Relaxed structures from a DFT study of interstitial As in Al7BN8 (Cm)

They can include metastable forms and reference structures, such as a clean host or a free molecule. Learned potentials proposed many of the starting structures, and made any amorphous part.

A periodic cell (Al42AsB6N48, charge -3, net moment 2 μB), relaxed in DD-RSH-CAM:
97
Lattice="9.7657 0 0.0055 4.8829 -9.1373 0.0027 -0.0177 0 -10.5579" pbc="T T T"
Al 9.727 -6.07 -10.551
N 7.989 -9.087 -10.522
Al 9.872 -9.103 -10.522
Al 14.619 -9.117 -10.541
Al 4.969 -6.066 -10.524
N 12.849 -6.054 -10.543
N 7.87 -3.016 -10.422
Al 9.715 -3.037 -10.428
Al 4.932 -3.014 -10.33
N 5.461 -7.617 -9.634
Al 7.348 -7.588 -9.644
N 10.353 -7.555 -9.621
Al 12.228 -7.567 -9.637
N 5.53 -4.609 -9.586
N 10.289 -4.588 -9.585
Al 12.198 -4.585 -9.562
Al 7.354 -4.548 -9.571
Al 7.361 -1.481 -9.575
N 10.299 -1.47 -9.59
N 5.538 -1.426 -9.576
Al 2.453 -1.413 -9.542
N 3.347 -3.013 -9.369
Al 4.901 -7.58 -7.853
Al 4.837 -4.564 -7.871
Al 4.842 -1.488 -7.857
N 7.877 -7.626 -7.83
Al 9.781 -7.627 -7.838
N 12.755 -7.554 -7.814
Al 9.815 -4.57 -7.801
Al 9.808 -1.498 -7.808
N 2.937 -4.899 -7.725
N 7.902 -4.412 -7.735
N 7.899 -1.646 -7.741
N 2.938 -1.155 -7.725
Al 2.54 -3.015 -7.214
N 5.623 -9.081 -6.999
B 7.298 -9.07 -6.973
B 12.193 -6.153 -6.987
N 5.491 -6.071 -6.983
Al 7.33 -6.061 -6.952
N 10.522 -6.125 -6.981
N 5.679 -3.036 -7.035
B 7.319 -3.035 -6.995
N 10.441 -3.03 -7.016
N 10.363 -9.13 -6.941
Al 7.318 -0.011 -6.947
N 7.772 -9.053 -5.506
N 12.702 -6.185 -5.465
N 3.118 -3.036 -5.419
N 7.895 -3.04 -5.398
Al 4.841 -6.082 -5.263
Al 4.989 -3.045 -5.288
Al 9.788 -3.031 -5.285
Al 4.994 -9.107 -5.242
N 12.88 -9.129 -5.231
N 7.972 -6.11 -5.224
Al 9.835 -6.13 -5.243
Al 4.772 -0.028 -5.2
Al 2.455 -4.595 -4.591
N 5.533 -4.574 -4.412
Al 7.372 -4.585 -4.39
N 10.34 -4.563 -4.373
Al 2.515 -1.51 -4.426
N 5.548 -1.541 -4.409
Al 7.369 -1.498 -4.385
Al 12.211 -7.659 -4.333
N 5.46 -7.569 -4.322
Al 7.361 -7.624 -4.29
N 10.33 -7.648 -4.322
N 10.366 -1.529 -4.342
N 3.398 -0.659 -3.067
N 3.246 -5.035 -2.926
B 3.006 -3.616 -2.674
Al 9.721 -7.663 -2.562
Al 4.916 -7.582 -2.554
Al 5.072 -4.563 -2.614
Al 9.702 -4.608 -2.602
Al 4.966 -1.462 -2.626
Al 9.703 -1.432 -2.596
N 12.77 -7.809 -2.487
N 7.798 -4.649 -2.521
N 7.819 -1.344 -2.521
N 7.839 -7.299 -2.429
N 5.508 -9.106 -1.714
N 10.615 -9.1 -1.688
B 12.186 -9.113 -1.723
Al 7.364 -9.048 -1.716
Al 12.217 -6.183 -1.718
N 5.688 -6.071 -1.694
N 10.379 -6.085 -1.729
B 7.299 -6.049 -1.708
N 9.959 -3.016 -1.717
N 5.477 -3.002 -1.609
Al 7.374 -2.992 -1.641
As 2.095 -2.813 -1.249
N 12.763 -9.109 -0.094
N 7.866 -6.038 -0.095

A periodic cell (Al42AsB6N48, charge +2, net moment 1 μB), relaxed in DD-RSH-CAM:
97
Lattice="9.7657 0 0.0055 4.8829 -9.1373 0.0027 -0.0177 0 -10.5579" pbc="T T T"
N 7.998 -9.136 -10.49
Al 4.992 -6.061 -10.532
N 12.891 -6.074 -10.543
Al 9.908 -3.051 -10.536
N 8.046 -3.041 -10.548
Al 7.438 -1.457 -9.871
N 5.599 -1.55 -9.798
Al 7.335 -7.563 -9.746
N 10.392 -7.589 -9.686
Al 12.248 -7.573 -9.71
Al 2.459 -4.619 -9.652
Al 2.519 -1.574 -9.73
N 5.458 -7.619 -9.617
N 10.342 -4.597 -9.607
N 5.479 -4.518 -9.599
Al 7.362 -4.491 -9.623
N 10.399 -1.491 -9.616
N 3.489 -1.928 -8.074
N 8.021 -7.293 -8.039
Al 5.655 -1.767 -8.002
N 7.758 -1.324 -8.032
Al 4.812 -7.527 -7.886
Al 9.865 -7.5 -7.946
Al 4.881 -4.604 -7.852
Al 9.666 -1.533 -7.914
N 12.675 -7.416 -7.801
N 2.983 -4.757 -7.785
Al 9.838 -4.533 -7.83
N 7.919 -4.376 -7.705
B 3.724 -0.73 -7.428
N 5.094 -0.143 -7.076
N 5.4 -9.116 -6.982
Al 12.281 -9.026 -7.007
N 5.492 -6.097 -6.984
N 10.566 -6.071 -6.981
B 12.178 -6.057 -6.995
Al 2.49 -3.137 -7.001
N 10.405 -2.971 -7.015
Al 7.328 -6.002 -6.942
N 5.797 -3.217 -6.892
As 7.206 -8.669 -6.716
B 7.264 -3.448 -6.719
N 12.72 -6.087 -5.403
N 7.865 -3.103 -5.369
Al 4.841 -6.094 -5.259
N 3.083 -3.024 -5.262
Al 9.77 -3.049 -5.274
N 7.865 -0.005 -5.264
Al 14.615 -9.131 -5.153
N 7.973 -6.091 -5.214
Al 9.854 -6.079 -5.236
Al 4.952 -3.07 -5.203
Al 4.865 -0.015 -5.125
N 7.884 -9.12 -4.926
N 10.359 -7.616 -4.353
Al 2.476 -4.548 -4.363
N 10.369 -4.537 -4.359
N 5.435 -7.591 -4.328
Al 12.219 -7.608 -4.349
N 5.474 -4.61 -4.338
Al 7.351 -4.625 -4.285
N 5.485 -1.539 -4.343
Al 7.34 -1.525 -4.342
N 10.316 -1.542 -4.345
Al 7.314 -7.5 -4.192
Al 2.429 -1.618 -4.231
Al 9.827 -7.575 -2.557
Al 4.936 -4.568 -2.567
Al 9.841 -4.567 -2.574
Al 4.958 -1.552 -2.552
N 12.781 -7.728 -2.539
Al 4.925 -7.615 -2.541
N 7.925 -4.689 -2.501
N 3.027 -4.442 -2.537
N 3.037 -1.689 -2.453
Al 9.816 -1.513 -2.548
N 7.91 -1.392 -2.529
N 7.911 -7.431 -2.421
N 10.577 -9.12 -1.763
B 12.227 -9.088 -1.759
N 5.559 -9.133 -1.722
N 5.697 -6.083 -1.717
B 7.345 -6.061 -1.682
N 10.427 -6.07 -1.711
Al 12.259 -6.074 -1.707
B 2.462 -3.065 -1.713
N 5.549 -3.069 -1.724
Al 7.382 -3.054 -1.704
N 10.592 -3.044 -1.731
Al 2.508 -0.001 -1.686
N 12.798 -9.063 -0.237
N 2.978 -3.097 -0.167
N 7.848 -6.023 -0.143
Al 4.92 -9.117 -0.011
Al 9.902 -9.132 -0.005
Al 9.748 -6.072 -0.011
Al 4.88 -3.056 -0.021

A periodic cell (Al42AsB6N48, charge +3), relaxed in HSE06:
97
Lattice="9.7657 0 0.0055 4.8829 -9.1373 0.0027 -0.0177 0 -10.5579" pbc="T T T"
Al 5.037 -6.092 -10.546
N 12.943 -6.099 -10.545
N 8.006 -3.062 -10.545
Al 9.875 -3.087 -10.523
N 3.117 0 -10.463
Al 12.351 -7.698 -9.898
N 10.515 -7.591 -9.802
Al 7.406 -7.538 -9.75
Al 7.349 -4.524 -9.656
Al 2.441 -1.555 -9.705
N 5.466 -1.555 -9.653
Al 7.342 -1.573 -9.706
N 5.526 -7.657 -9.616
Al 2.481 -4.66 -9.621
N 10.363 -4.631 -9.588
N 5.47 -4.549 -9.613
N 10.342 -1.527 -9.601
N 8.441 -7.069 -8.144
N 12.672 -7.81 -8.035
Al 10.669 -7.317 -8.022
Al 4.797 -7.607 -7.919
Al 4.957 -1.601 -7.909
Al 9.677 -1.635 -7.887
Al 4.97 -4.605 -7.838
Al 9.743 -4.55 -7.848
N 7.847 -4.349 -7.777
N 3.023 -1.693 -7.833
N 7.774 -1.708 -7.8
N 3.056 -4.749 -7.706
B 8.702 -8.253 -7.499
N 10.002 -8.928 -7.098
N 5.529 -6.175 -7.017
Al 7.374 -5.97 -7.006
B 7.283 -3.065 -6.993
N 5.655 -3.049 -6.982
N 10.36 -3.048 -6.973
N 0.579 -0.07 -6.971
Al 7.377 -0.102 -7.012
N 10.7 -5.899 -6.87
Al 2.415 -3.182 -6.909
As 2.379 -0.256 -6.851
B 12.164 -5.682 -6.695
N 12.756 -6.043 -5.352
N 7.816 -3.059 -5.408
Al 4.893 -6.103 -5.27
N 7.962 -6.14 -5.272
N 7.868 -0.003 -5.274
Al 9.742 -9.136 -5.154
Al 9.831 -6.079 -5.197
N 3.067 -3.057 -5.206
Al 4.953 -3.071 -5.232
Al 9.703 -3.064 -5.248
N 2.942 -0.117 -5.1
Al 9.733 -0.029 -5.142
N 5.439 -7.618 -4.351
N 5.474 -4.61 -4.359
Al 7.348 -4.607 -4.364
N 5.456 -1.52 -4.365
Al 7.325 -1.538 -4.355
Al 7.308 -7.556 -4.258
N 10.347 -7.625 -4.347
Al 12.214 -7.627 -4.338
Al 2.459 -4.528 -4.265
N 10.348 -4.541 -4.327
N 10.31 -1.569 -4.323
Al 2.409 -1.678 -4.171
Al 4.953 -4.577 -2.569
Al 9.813 -4.581 -2.555
Al 4.945 -1.565 -2.556
N 7.892 -1.418 -2.551
N 12.788 -7.757 -2.529
Al 4.933 -7.636 -2.549
Al 9.84 -7.605 -2.545
N 7.923 -7.493 -2.483
N 7.903 -4.71 -2.544
N 3.037 -4.438 -2.479
Al 9.799 -1.534 -2.529
N 3.031 -1.701 -2.411
B 7.342 -0.065 -1.767
N 5.699 -0.029 -1.759
N 5.715 -6.104 -1.745
B 7.34 -6.066 -1.732
N 10.433 -6.082 -1.724
Al 12.267 -6.091 -1.698
B 2.451 -3.08 -1.666
N 5.542 -3.07 -1.708
Al 7.375 -3.071 -1.712
N 10.586 -3.062 -1.706
N 0.677 -0.016 -1.722
Al 2.51 -0.008 -1.668
N 7.862 -6.037 -0.201
N 7.919 -0.103 -0.245
N 2.965 -3.1 -0.088
Al 9.764 -6.092 -0.017
Al 4.865 -3.075 -0.007
Al 0.039 -0.036 -0.012
Al 5.024 -0.006 0

A periodic cell (Al42AsB6N48, charge +2, atomic moments summing to 0.7 μB), relaxed in HSE06:
97
Lattice="9.7657 0 0.0055 4.8829 -9.1373 0.0027 -0.0177 0 -10.5579" pbc="T T T"
Al 5.029 -6.086 -10.542
N 12.932 -6.097 -10.544
N 8.011 -3.063 -10.545
Al 9.879 -3.08 -10.532
N 3.115 -0.001 -10.491
Al 12.325 -7.682 -9.869
N 10.484 -7.586 -9.796
Al 7.402 -7.564 -9.722
Al 2.453 -1.572 -9.745
Al 7.364 -1.562 -9.714
N 5.508 -1.547 -9.688
N 5.515 -7.646 -9.62
Al 2.483 -4.647 -9.622
N 10.365 -4.622 -9.594
N 5.463 -4.539 -9.613
Al 7.346 -4.519 -9.646
N 10.341 -1.52 -9.616
N 8.379 -7.209 -8.074
N 12.641 -7.801 -8.022
Al 10.547 -7.364 -8
N 3.133 -1.843 -8.032
Al 4.784 -7.602 -7.915
Al 4.983 -1.637 -7.946
Al 9.684 -1.607 -7.888
Al 4.955 -4.602 -7.837
Al 9.758 -4.535 -7.849
N 7.862 -4.379 -7.778
N 7.779 -1.717 -7.805
N 3.04 -4.769 -7.711
B 8.615 -8.412 -7.422
N 9.989 -8.994 -7.069
N 5.522 -6.162 -7.021
Al 7.372 -6.006 -6.998
N 5.684 -3.067 -6.984
B 7.294 -3.078 -6.994
N 10.374 -3.037 -6.988
Al 7.378 -0.106 -7.009
N 0.507 -0.023 -6.989
N 10.674 -5.916 -6.885
Al 2.443 -3.148 -6.945
B 12.149 -5.704 -6.72
As 2.326 -0.456 -6.727
N 12.751 -6.038 -5.365
N 7.836 -3.05 -5.407
N 12.741 -9.132 -5.262
Al 4.89 -6.09 -5.278
N 7.963 -6.115 -5.259
Al 9.724 -3.043 -5.261
Al 9.83 -6.066 -5.2
Al 4.97 -3.061 -5.239
N 3.089 -3.043 -5.22
Al 9.727 -0.004 -5.16
Al 9.752 -9.122 -5.119
N 3.005 -0.021 -4.925
N 5.483 -4.601 -4.361
Al 7.356 -4.59 -4.362
N 5.476 -1.523 -4.356
Al 7.337 -1.531 -4.352
N 5.43 -7.596 -4.345
N 10.366 -7.596 -4.336
Al 12.221 -7.611 -4.339
Al 2.468 -4.514 -4.289
N 10.356 -4.525 -4.336
N 10.318 -1.545 -4.332
Al 7.31 -7.522 -4.23
Al 2.43 -1.639 -4.188
Al 4.957 -4.571 -2.574
Al 9.817 -4.569 -2.563
Al 4.944 -1.562 -2.56
N 12.789 -7.748 -2.527
Al 4.931 -7.625 -2.548
Al 9.837 -7.588 -2.545
N 7.908 -4.698 -2.536
N 3.042 -4.444 -2.504
Al 9.81 -1.524 -2.54
N 7.901 -1.409 -2.544
N 7.918 -7.446 -2.449
N 3.031 -1.71 -2.417
N 5.698 -0.017 -1.767
B 7.346 -0.048 -1.765
Al 7.396 -9.136 -1.684
N 5.712 -6.093 -1.737
B 7.346 -6.07 -1.711
N 10.435 -6.068 -1.722
Al 12.269 -6.083 -1.701
B 2.463 -3.079 -1.683
N 5.547 -3.066 -1.713
Al 7.38 -3.062 -1.71
N 10.584 -3.055 -1.718
N 0.68 -0.005 -1.728
N 7.858 -6.039 -0.164
N 7.918 -0.077 -0.243
N 2.964 -3.114 -0.142
Al 9.76 -6.082 -0.019
Al 4.864 -3.065 -0.013
Al 0.04 -0.02 -0.015
Al 5.018 -0.005 -0.009

A periodic cell (Al42AsB6N48, charge +1), relaxed in HSE06:
97
Lattice="9.7657 0 0.0055 4.8829 -9.1373 0.0027 -0.0177 0 -10.5579" pbc="T T T"
Al 4.977 -6.063 -10.551
Al 4.997 -0.001 -10.553
Al 9.72 -6.081 -10.543
N 12.877 -6.084 -10.522
Al 4.837 -3.058 -10.546
N 7.994 -3.055 -10.525
Al 9.86 -3.075 -10.548
Al 7.332 -7.568 -9.785
Al 2.45 -1.57 -9.785
N 10.39 -7.602 -9.669
Al 12.238 -7.591 -9.689
N 5.506 -1.537 -9.672
Al 7.354 -1.548 -9.692
N 5.432 -7.616 -9.647
Al 2.459 -4.607 -9.633
N 10.339 -4.6 -9.606
N 5.456 -4.538 -9.608
Al 7.342 -4.531 -9.629
N 10.314 -1.522 -9.645
N 8.045 -7.166 -8.113
N 3.163 -1.966 -8.11
Al 4.791 -7.536 -7.895
Al 9.843 -7.471 -7.925
Al 4.961 -1.668 -7.927
Al 9.674 -1.602 -7.894
As 7.126 -9.136 -7.774
N 12.653 -7.524 -7.787
N 2.994 -4.83 -7.773
Al 4.898 -4.585 -7.842
Al 9.782 -4.554 -7.839
N 7.877 -4.306 -7.767
N 7.769 -1.613 -7.791
N 5.505 -6.104 -6.998
N 10.589 -6.067 -6.968
B 12.182 -6.093 -6.986
Al 7.342 -5.933 -6.993
Al 2.459 -3.204 -6.995
N 5.705 -3.074 -6.973
B 7.301 -3.044 -6.988
N 10.387 -3.034 -6.996
N 0.471 0.001 -7.026
Al 7.362 0 -6.951
N 5.047 -0.001 -6.854
B 3.568 -0.001 -6.364
N 12.761 -6.096 -5.389
N 7.878 -3.039 -5.391
Al 4.884 -6.096 -5.273
N 8.002 -6.099 -5.267
N 3.119 -3.04 -5.27
Al 9.766 -3.041 -5.27
Al 9.885 -6.072 -5.234
Al 5.002 -3.067 -5.237
Al 0.03 0 -5.214
N 7.88 0 -5.207
N 3.272 -0.001 -4.979
Al 5.166 -0.001 -4.927
N 5.497 -7.613 -4.357
N 5.501 -4.61 -4.357
Al 7.381 -4.589 -4.365
Al 2.498 -4.548 -4.367
N 10.383 -4.527 -4.354
N 10.381 -1.524 -4.355
Al 12.307 -7.58 -4.293
Al 7.379 -7.527 -4.278
N 10.458 -7.532 -4.258
Al 2.497 -1.612 -4.28
N 5.575 -1.606 -4.261
Al 7.424 -1.558 -4.295
Al 4.974 -7.622 -2.553
Al 4.957 -4.563 -2.58
Al 9.84 -4.576 -2.578
Al 9.858 -1.516 -2.55
N 12.834 -7.743 -2.477
Al 9.842 -7.565 -2.511
N 7.926 -7.444 -2.487
N 7.925 -4.681 -2.544
N 3.042 -4.457 -2.546
N 3.043 -1.694 -2.489
Al 4.959 -1.573 -2.514
N 7.952 -1.395 -2.48
N 5.707 -6.081 -1.743
N 10.436 -6.062 -1.68
Al 12.272 -6.079 -1.687
B 7.347 -6.048 -1.724
B 2.464 -3.09 -1.726
N 5.553 -3.076 -1.684
Al 7.39 -3.059 -1.69
N 10.59 -3.057 -1.74
N 0.687 0 -1.715
Al 2.521 0 -1.73
N 5.719 0 -1.749
B 7.36 0 -1.712
N 7.841 -6.03 -0.21
N 2.959 -3.108 -0.211
N 7.871 0 -0.139
N 3.149 0 -0.02
Al 9.76 0 -0.004

A periodic cell (Al42AsB6N48, atomic moments summing to 0.6 μB), relaxed in HSE06:
97
Lattice="9.7657 0 0.0055 4.8829 -9.1373 0.0027 -0.0177 0 -10.5579" pbc="T T T"
Al 4.92 -3.046 -10.554
N 8.048 -9.132 -10.54
Al 9.911 -9.114 -10.525
Al 5.028 -6.116 -10.527
N 12.931 -6.098 -10.537
Al 7.406 -4.606 -9.823
Al 7.406 -1.484 -9.824
Al 2.565 -4.585 -9.677
N 10.482 -4.587 -9.704
Al 2.565 -1.508 -9.677
N 10.483 -1.505 -9.705
N 5.514 -7.652 -9.616
Al 7.402 -7.657 -9.631
N 10.397 -7.578 -9.614
Al 12.285 -7.574 -9.628
N 5.515 -4.551 -9.624
N 5.515 -1.54 -9.625
N 8.186 -5.105 -8.163
N 8.188 -0.977 -8.17
As 7.871 -3.044 -8.012
Al 9.983 -4.665 -7.933
Al 9.984 -1.426 -7.934
N 7.941 -7.885 -7.767
Al 4.958 -7.61 -7.846
Al 9.842 -7.621 -7.844
N 12.823 -7.342 -7.763
N 3.046 -4.647 -7.794
Al 4.954 -4.592 -7.835
Al 4.954 -1.5 -7.836
N 3.047 -1.445 -7.795
N 5.777 -9.113 -6.983
Al 12.285 -8.972 -7.002
Al 7.402 -6.256 -7.003
N 5.567 -6.088 -6.98
N 10.658 -6.117 -6.982
B 12.255 -6.079 -6.979
Al 2.482 -3.046 -6.957
N 10.37 -3.046 -6.993
B 2.487 -0.01 -6.984
N 5.568 -0.004 -6.981
N 5.554 -3.045 -6.748
B 6.974 -3.045 -6.337
N 12.758 -6.067 -5.38
N 2.992 -0.024 -5.387
Al 9.76 -9.135 -5.265
N 12.885 -9.13 -5.265
Al 4.877 -6.095 -5.267
N 8.002 -6.1 -5.266
Al 9.886 -6.093 -5.262
Al 9.733 -3.046 -5.25
Al 0.12 0 -5.267
N 3.018 -3.046 -5.196
N 7.757 -3.047 -5.108
Al 4.836 -3.046 -5.047
N 5.5 -7.596 -4.363
Al 7.38 -7.612 -4.375
N 10.383 -7.634 -4.361
Al 12.262 -7.618 -4.373
N 10.337 -4.551 -4.35
N 10.337 -1.541 -4.35
Al 7.322 -4.7 -4.264
Al 2.446 -4.557 -4.332
N 5.452 -4.618 -4.301
Al 2.446 -1.535 -4.333
N 5.452 -1.474 -4.301
Al 7.322 -1.393 -4.265
N 12.81 -7.717 -2.552
Al 4.96 -7.627 -2.584
Al 9.843 -7.602 -2.581
N 7.928 -7.513 -2.554
Al 9.84 -4.59 -2.561
Al 9.84 -1.503 -2.561
N 7.926 -4.755 -2.51
Al 4.941 -4.583 -2.525
N 3.037 -4.439 -2.508
N 3.036 -1.654 -2.509
Al 4.941 -1.509 -2.526
N 7.926 -1.338 -2.511
Al 7.401 -3.046 -1.803
N 10.628 -3.046 -1.765
N 5.56 -9.128 -1.719
Al 7.395 -9.136 -1.694
N 10.602 -9.116 -1.727
B 12.251 -9.084 -1.731
N 5.719 -6.112 -1.728
B 7.368 -6.145 -1.733
N 10.444 -6.101 -1.716
Al 12.279 -6.094 -1.691
B 2.479 -3.046 -1.733
N 5.563 -3.045 -1.727
N 12.766 -9.068 -0.23
N 7.884 -6.161 -0.231
N 3.054 -3.046 -0.155
N 8.098 -3.046 -0.15
Al 9.789 -6.089 0.006
Al 9.962 -3.046 -0.011
Al 0.022 -0.003 0.001

A periodic cell (Al42AsB6N48, charge -1), relaxed in HSE06:
97
Lattice="9.7657 0 0.0055 4.8829 -9.1373 0.0027 -0.0177 0 -10.5579" pbc="T T T"
N 8.021 -9.127 -10.546
Al 9.884 -9.11 -10.544
Al 4.997 -6.124 -10.534
Al 9.751 -6.089 -10.544
N 12.899 -6.117 -10.535
Al 9.727 -0.028 -10.53
Al 7.37 -4.588 -9.823
Al 7.364 -1.49 -9.839
Al 2.54 -4.597 -9.666
N 10.457 -4.592 -9.695
Al 2.554 -1.51 -9.67
N 5.471 -1.537 -9.66
N 10.483 -1.517 -9.708
N 5.483 -7.657 -9.626
Al 7.37 -7.654 -9.638
N 10.381 -7.587 -9.623
Al 12.277 -7.619 -9.618
N 5.482 -4.556 -9.645
N 8.196 -0.758 -8.304
N 8.121 -5.082 -8.166
As 7.935 -2.973 -8.08
Al 4.914 -7.654 -7.857
Al 9.826 -7.603 -7.854
Al 9.92 -4.583 -7.918
Al 4.97 -1.506 -7.856
Al 9.911 -1.499 -7.941
N 7.923 -7.884 -7.781
N 12.787 -7.286 -7.753
N 3.054 -4.638 -7.796
Al 4.957 -4.605 -7.848
N 3.067 -1.435 -7.795
N 10.435 -9.133 -6.989
Al 12.263 -8.931 -7.029
Al 7.371 -6.259 -7.021
N 5.538 -6.117 -6.991
N 10.622 -6.081 -7
B 12.231 -6.037 -7
N 0.882 -0.012 -7.006
B 2.472 -0.031 -7.009
Al 2.528 -3.037 -6.938
N 10.479 -3.047 -6.932
N 5.54 -3.062 -6.765
B 6.976 -3.027 -6.423
N 12.734 -6.054 -5.375
N 2.977 -0.029 -5.385
Al 9.742 -9.135 -5.279
N 12.874 -9.127 -5.293
Al 4.853 -6.104 -5.28
N 7.985 -6.11 -5.282
Al 9.87 -6.083 -5.279
Al 9.741 -3.047 -5.263
Al 0.115 -0.013 -5.289
N 7.746 -3.06 -5.166
N 3.042 -3.046 -5.167
Al 4.852 -3.056 -5.057
N 5.479 -7.606 -4.372
Al 7.359 -7.615 -4.386
N 10.363 -7.63 -4.376
Al 12.244 -7.617 -4.392
Al 7.313 -4.699 -4.297
Al 2.43 -4.551 -4.328
N 5.446 -4.633 -4.311
N 10.318 -4.553 -4.34
Al 2.435 -1.54 -4.332
N 5.45 -1.473 -4.319
N 10.324 -1.542 -4.343
Al 7.319 -1.405 -4.309
N 12.786 -7.717 -2.574
Al 4.937 -7.64 -2.591
Al 9.818 -7.6 -2.596
N 7.902 -7.516 -2.561
Al 9.817 -4.592 -2.556
Al 9.819 -1.509 -2.558
N 7.905 -1.349 -2.553
N 7.902 -4.762 -2.535
Al 4.921 -4.593 -2.539
N 3.017 -4.449 -2.503
N 3.018 -1.653 -2.506
Al 4.922 -1.51 -2.547
N 10.571 -9.116 -1.752
B 12.227 -9.086 -1.762
Al 7.375 -3.05 -1.834
N 10.609 -3.052 -1.759
N 5.53 -9.134 -1.711
N 5.693 -6.12 -1.737
B 7.344 -6.146 -1.743
N 10.417 -6.106 -1.716
Al 12.253 -6.105 -1.69
B 2.456 -3.054 -1.724
N 5.537 -3.05 -1.749
Al 2.483 -0.002 -1.697
N 12.729 -9.081 -0.288
N 7.86 -6.155 -0.238
N 3.032 -3.057 -0.159
N 8.073 -3.052 -0.195
Al 4.911 -3.051 -0.014
Al 9.93 -3.05 0.004

A periodic cell (Al42AsB6N48, charge -2, atomic moments summing to 0.5 μB), relaxed in HSE06:
97
Lattice="9.7657 0 0.0055 4.8829 -9.1373 0.0027 -0.0177 0 -10.5579" pbc="T T T"
Al 9.902 -9.12 -10.549
N 12.901 -6.164 -10.512
Al 4.997 -6.134 -10.526
Al 9.771 -6.11 -10.537
N 3.149 0.001 -10.549
Al 9.682 -0.045 -10.484
Al 7.378 -4.597 -9.831
Al 7.381 -1.493 -9.827
Al 2.549 -4.627 -9.661
N 10.466 -4.601 -9.699
Al 2.559 -1.517 -9.665
N 5.475 -1.542 -9.656
N 10.494 -1.542 -9.711
N 5.497 -7.658 -9.63
Al 7.372 -7.666 -9.641
Al 12.328 -7.722 -9.56
N 10.407 -7.605 -9.618
N 5.49 -4.563 -9.638
N 8.297 -0.458 -8.507
N 8.151 -5.013 -8.18
As 7.884 -2.944 -8.003
Al 9.862 -1.495 -7.958
Al 4.873 -7.684 -7.868
Al 9.84 -7.606 -7.855
Al 9.956 -4.588 -7.914
N 7.928 -7.856 -7.787
N 3.036 -4.627 -7.795
Al 4.943 -4.598 -7.828
Al 4.974 -1.52 -7.836
N 3.059 -1.41 -7.796
N 12.767 -7.249 -7.692
N 10.44 -9.129 -6.996
Al 12.278 -8.972 -7.047
Al 7.373 -6.217 -7.037
N 5.538 -6.128 -7.003
N 10.609 -6.077 -6.986
B 12.223 -6.024 -6.975
N 0.882 -0.02 -7.009
B 2.469 -0.028 -7.023
Al 2.528 -3.02 -6.934
N 10.473 -3.048 -6.938
N 5.449 -3.066 -6.785
B 6.939 -2.873 -6.396
N 12.734 -6.037 -5.357
N 2.981 -0.025 -5.385
N 12.89 -9.12 -5.3
Al 4.856 -6.102 -5.289
N 7.982 -6.106 -5.29
Al 9.863 -6.081 -5.272
Al 9.721 -3.047 -5.26
Al 0.123 -0.011 -5.291
Al 4.865 -0.005 -5.291
N 3.024 -3.044 -5.153
Al 4.839 -3.061 -5.075
N 7.767 -3.068 -5.107
N 5.484 -7.603 -4.369
Al 7.361 -7.611 -4.393
N 10.363 -7.633 -4.382
Al 12.248 -7.614 -4.408
Al 7.315 -4.685 -4.307
N 5.442 -4.633 -4.309
N 10.319 -4.556 -4.333
Al 2.426 -4.548 -4.312
Al 2.436 -1.535 -4.327
N 5.442 -1.48 -4.324
N 10.332 -1.537 -4.34
Al 7.322 -1.422 -4.349
N 12.787 -7.719 -2.595
Al 4.936 -7.65 -2.585
Al 9.815 -7.61 -2.603
N 7.9 -7.524 -2.564
Al 9.813 -4.603 -2.555
Al 4.92 -1.522 -2.554
Al 9.811 -1.506 -2.559
N 7.896 -1.355 -2.575
N 7.899 -4.777 -2.528
Al 4.924 -4.6 -2.538
N 3.018 -4.46 -2.484
N 3.016 -1.663 -2.498
N 10.556 -9.126 -1.772
B 12.222 -9.112 -1.797
Al 7.38 -3.051 -1.834
N 10.606 -3.06 -1.763
N 5.695 -6.126 -1.732
B 7.349 -6.149 -1.741
N 10.421 -6.119 -1.716
Al 12.26 -6.133 -1.672
B 2.46 -3.066 -1.718
N 5.541 -3.057 -1.744
N 0.639 -0.004 -1.693
Al 2.475 -0.01 -1.688
N 12.705 -9.112 -0.358
N 7.874 -6.165 -0.234
N 3.038 -3.073 -0.151
N 8.075 -3.065 -0.18
Al 4.917 -3.057 -0.006
Al 9.94 -3.061 -0.004
